Relaxed structures from a DFT study of the bcc Mo(110) / 3.1 O atoms per nm² / hcp Ru(0001) junction

They can include metastable forms and reference structures, such as a clean host or a free molecule. Learned potentials proposed many of the starting structures, and made any amorphous part.

One of the parted halves (Mo69O3), relaxed in r2SCAN with the first 28 atoms held:
72
Lattice="8.1495 0 0 1.4341 11.8579 0 0 0 33" pbc="T T F"
Mo 1.506 0.423 6.5
Mo 4.519 1.27 6.5
Mo 7.532 2.117 6.5
Mo 2.396 2.964 6.5
Mo 5.409 3.811 6.5
Mo 8.422 4.658 6.5
Mo 3.285 5.505 6.5
Mo 6.298 6.352 6.5
Mo 1.162 7.199 6.5
Mo 4.175 8.046 6.5
Mo 7.188 8.893 6.5
Mo 2.051 9.74 6.5
Mo 5.064 10.587 6.5
Mo 8.077 11.434 6.5
Mo 0 0 8.745
Mo 3.013 0.847 8.745
Mo 6.026 1.694 8.745
Mo 0.889 2.541 8.745
Mo 3.902 3.388 8.745
Mo 6.915 4.235 8.745
Mo 1.779 5.082 8.745
Mo 4.792 5.929 8.745
Mo 7.805 6.776 8.745
Mo 2.668 7.623 8.745
Mo 5.681 8.47 8.745
Mo 8.694 9.317 8.745
Mo 3.558 10.164 8.745
Mo 6.571 11.011 8.745
Mo 1.513 0.429 11
Mo 4.513 1.28 11.013
Mo 7.527 2.115 10.973
Mo 2.391 2.967 10.99
Mo 5.399 3.815 10.987
Mo 8.416 4.647 11.008
Mo 3.28 5.505 10.993
Mo 6.295 6.352 10.988
Mo 1.162 7.188 10.98
Mo 4.177 8.049 10.999
Mo 7.203 8.884 10.974
Mo 2.056 9.741 10.975
Mo 5.075 10.592 10.978
Mo 8.085 11.439 10.992
Mo 6.03 1.696 13.239
Mo 6.92 4.231 13.247
Mo 4.799 5.921 13.247
Mo 7.799 6.789 13.231
Mo 2.66 7.641 13.242
Mo 5.674 8.483 13.243
Mo 8.684 9.324 13.208
Mo 3.553 10.201 13.246
Mo 6.585 11.007 13.19
Mo 1.447 11.856 13.242
Mo 3.01 0.853 13.294
Mo 0.899 2.504 13.267
Mo 3.907 3.392 13.257
Mo 1.774 5.072 13.265
Mo 7.191 8.93 15.342
Mo 8.105 11.405 15.344
Mo 4.608 1.161 15.361
Mo 7.57 2.094 15.41
Mo 5.394 3.804 15.441
Mo 8.366 4.694 15.394
Mo 3.218 5.6 15.365
Mo 6.274 6.338 15.391
Mo 1.152 7.224 15.378
Mo 4.172 8.05 15.406
Mo 2.053 9.771 15.43
Mo 5.124 10.577 15.451
Mo 2.448 3.034 15.575
O 4.123 2.687 16.596
O 0.739 3.049 16.571
O 3.687 9.739 16.573

One of the parted halves (Ru75), relaxed in r2SCAN with the first 30 atoms held:
75
Lattice="8.1495 0 0 1.4341 11.8579 0 0 0 33" pbc="T T F"
Ru 1.656 1.937 24.185
Ru 4.372 1.937 24.185
Ru 7.089 1.937 24.185
Ru 3.029 4.309 24.185
Ru 5.746 4.309 24.185
Ru 8.462 4.309 24.185
Ru 1.686 6.68 24.185
Ru 4.403 6.68 24.185
Ru 7.119 6.68 24.185
Ru 3.06 9.052 24.185
Ru 5.776 9.052 24.185
Ru 8.493 9.052 24.185
Ru 1.716 11.424 24.185
Ru 4.433 11.424 24.185
Ru 7.149 11.424 24.185
Ru 1.643 0.359 26.306
Ru 4.36 0.359 26.306
Ru 7.076 0.359 26.306
Ru 3.017 2.731 26.306
Ru 5.733 2.731 26.306
Ru 8.45 2.731 26.306
Ru 1.674 5.102 26.306
Ru 4.39 5.102 26.306
Ru 7.107 5.102 26.306
Ru 3.047 7.474 26.306
Ru 5.764 7.474 26.306
Ru 8.48 7.474 26.306
Ru 1.704 9.846 26.306
Ru 4.42 9.846 26.306
Ru 7.137 9.846 26.306
Ru 1.64 0.363 17.888
Ru 4.358 0.362 17.888
Ru 7.075 0.365 17.888
Ru 3.014 2.736 17.889
Ru 5.729 2.736 17.888
Ru 8.446 2.733 17.888
Ru 1.671 5.108 17.889
Ru 4.387 5.105 17.888
Ru 7.105 5.105 17.888
Ru 3.045 7.476 17.888
Ru 5.762 7.48 17.889
Ru 8.477 7.478 17.888
Ru 1.702 9.849 17.889
Ru 7.134 9.849 17.888
Ru 4.417 9.85 17.888
Ru 1.655 1.938 19.925
Ru 4.371 1.938 19.925
Ru 7.088 1.938 19.925
Ru 3.029 4.31 19.925
Ru 5.745 4.31 19.926
Ru 8.461 4.31 19.925
Ru 1.686 6.681 19.925
Ru 4.402 6.681 19.925
Ru 7.118 6.681 19.925
Ru 3.058 9.053 19.925
Ru 5.775 9.053 19.925
Ru 8.492 9.053 19.925
Ru 1.716 11.424 19.925
Ru 4.433 11.424 19.925
Ru 7.149 11.425 19.925
Ru 1.642 0.361 22.063
Ru 4.359 0.361 22.064
Ru 7.075 0.36 22.064
Ru 3.016 2.732 22.064
Ru 5.732 2.732 22.063
Ru 8.449 2.733 22.064
Ru 1.672 5.103 22.064
Ru 4.389 5.104 22.064
Ru 7.106 5.104 22.064
Ru 3.046 7.476 22.064
Ru 5.763 7.475 22.064
Ru 8.479 7.476 22.063
Ru 1.703 9.847 22.064
Ru 4.419 9.847 22.064
Ru 7.136 9.847 22.064

One of the parted halves (Mo69O2), relaxed in r2SCAN with the first 28 atoms held:
71
Lattice="8.1495 0 0 1.4341 11.8579 0 0 0 33" pbc="T T F"
Mo 1.506 0.423 6.5
Mo 4.519 1.27 6.5
Mo 7.532 2.117 6.5
Mo 2.396 2.964 6.5
Mo 5.409 3.811 6.5
Mo 8.422 4.658 6.5
Mo 3.285 5.505 6.5
Mo 6.298 6.352 6.5
Mo 1.162 7.199 6.5
Mo 4.175 8.046 6.5
Mo 7.188 8.893 6.5
Mo 2.051 9.74 6.5
Mo 5.064 10.587 6.5
Mo 8.077 11.434 6.5
Mo 0 0 8.745
Mo 3.013 0.847 8.745
Mo 6.026 1.694 8.745
Mo 0.889 2.541 8.745
Mo 3.902 3.388 8.745
Mo 6.915 4.235 8.745
Mo 1.779 5.082 8.745
Mo 4.792 5.929 8.745
Mo 7.805 6.776 8.745
Mo 2.668 7.623 8.745
Mo 5.681 8.47 8.745
Mo 8.694 9.317 8.745
Mo 3.558 10.164 8.745
Mo 6.571 11.011 8.745
Mo 1.507 0.423 10.998
Mo 4.514 1.272 10.998
Mo 7.522 2.118 10.978
Mo 2.392 2.967 10.983
Mo 5.395 3.817 10.983
Mo 8.419 4.653 11.002
Mo 3.282 5.513 10.985
Mo 6.298 6.352 10.991
Mo 1.164 7.191 10.986
Mo 4.177 8.051 11.002
Mo 7.201 8.887 10.983
Mo 2.055 9.738 10.983
Mo 5.074 10.586 10.978
Mo 8.083 11.433 10.998
Mo 6.021 1.688 13.219
Mo 3.918 3.382 13.226
Mo 4.793 5.922 13.24
Mo 7.803 6.782 13.24
Mo 8.679 9.323 13.225
Mo 6.575 11.017 13.219
Mo 0.003 0.005 13.253
Mo 3.008 0.842 13.252
Mo 0.904 2.502 13.253
Mo 6.925 4.221 13.255
Mo 1.785 5.066 13.26
Mo 2.662 7.638 13.26
Mo 5.672 8.483 13.255
Mo 3.542 10.203 13.253
Mo 4.534 1.28 15.347
Mo 8.062 11.422 15.348
Mo 7.513 2.097 15.446
Mo 2.429 2.937 15.441
Mo 5.415 3.787 15.351
Mo 8.418 4.664 15.404
Mo 3.27 5.508 15.37
Mo 6.298 6.353 15.388
Mo 1.177 7.198 15.37
Mo 4.179 8.041 15.405
Mo 7.179 8.918 15.351
Mo 2.015 9.767 15.441
Mo 5.08 10.606 15.446
O 0.769 2.977 16.56
O 3.676 9.727 16.56

One of the parted halves (ORu75), relaxed in r2SCAN with the first 30 atoms held:
76
Lattice="8.1495 0 0 1.4341 11.8579 0 0 0 33" pbc="T T F"
Ru 1.656 1.937 24.185
Ru 4.372 1.937 24.185
Ru 7.089 1.937 24.185
Ru 3.029 4.309 24.185
Ru 5.746 4.309 24.185
Ru 8.462 4.309 24.185
Ru 1.686 6.68 24.185
Ru 4.403 6.68 24.185
Ru 7.119 6.68 24.185
Ru 3.06 9.052 24.185
Ru 5.776 9.052 24.185
Ru 8.493 9.052 24.185
Ru 1.716 11.424 24.185
Ru 4.433 11.424 24.185
Ru 7.149 11.424 24.185
Ru 1.643 0.359 26.306
Ru 4.36 0.359 26.306
Ru 7.076 0.359 26.306
Ru 3.017 2.731 26.306
Ru 5.733 2.731 26.306
Ru 8.45 2.731 26.306
Ru 1.674 5.102 26.306
Ru 4.39 5.102 26.306
Ru 7.107 5.102 26.306
Ru 3.047 7.474 26.306
Ru 5.764 7.474 26.306
Ru 8.48 7.474 26.306
Ru 1.704 9.846 26.306
Ru 4.42 9.846 26.306
Ru 7.137 9.846 26.306
O 8.458 4.306 16.764
Ru 8.442 2.624 17.824
Ru 1.753 5.163 17.823
Ru 7.019 5.161 17.826
Ru 1.643 0.389 17.882
Ru 4.349 0.351 17.887
Ru 7.086 0.388 17.882
Ru 3.07 2.694 17.902
Ru 5.672 2.698 17.902
Ru 4.387 5.093 17.878
Ru 3.026 7.461 17.88
Ru 5.78 7.473 17.883
Ru 8.481 7.569 17.897
Ru 1.709 9.839 17.89
Ru 7.116 9.823 17.888
Ru 4.421 9.863 17.891
Ru 1.646 1.944 19.915
Ru 4.369 1.927 19.934
Ru 7.095 1.941 19.913
Ru 3.016 4.32 19.91
Ru 5.758 4.319 19.91
Ru 1.686 6.669 19.909
Ru 4.401 6.679 19.933
Ru 7.119 6.67 19.908
Ru 3.061 9.053 19.923
Ru 5.771 9.059 19.926
Ru 8.492 9.064 19.931
Ru 1.715 11.425 19.927
Ru 4.433 11.423 19.929
Ru 7.148 11.421 19.927
Ru 8.461 4.311 19.978
Ru 1.641 0.367 22.059
Ru 4.358 0.36 22.068
Ru 7.075 0.364 22.061
Ru 3.017 2.733 22.08
Ru 5.728 2.732 22.079
Ru 8.448 2.733 22.065
Ru 1.672 5.103 22.065
Ru 4.39 5.1 22.054
Ru 7.106 5.104 22.067
Ru 3.043 7.472 22.059
Ru 5.764 7.472 22.058
Ru 8.478 7.478 22.076
Ru 1.704 9.847 22.065
Ru 4.417 9.845 22.064
Ru 7.136 9.847 22.065
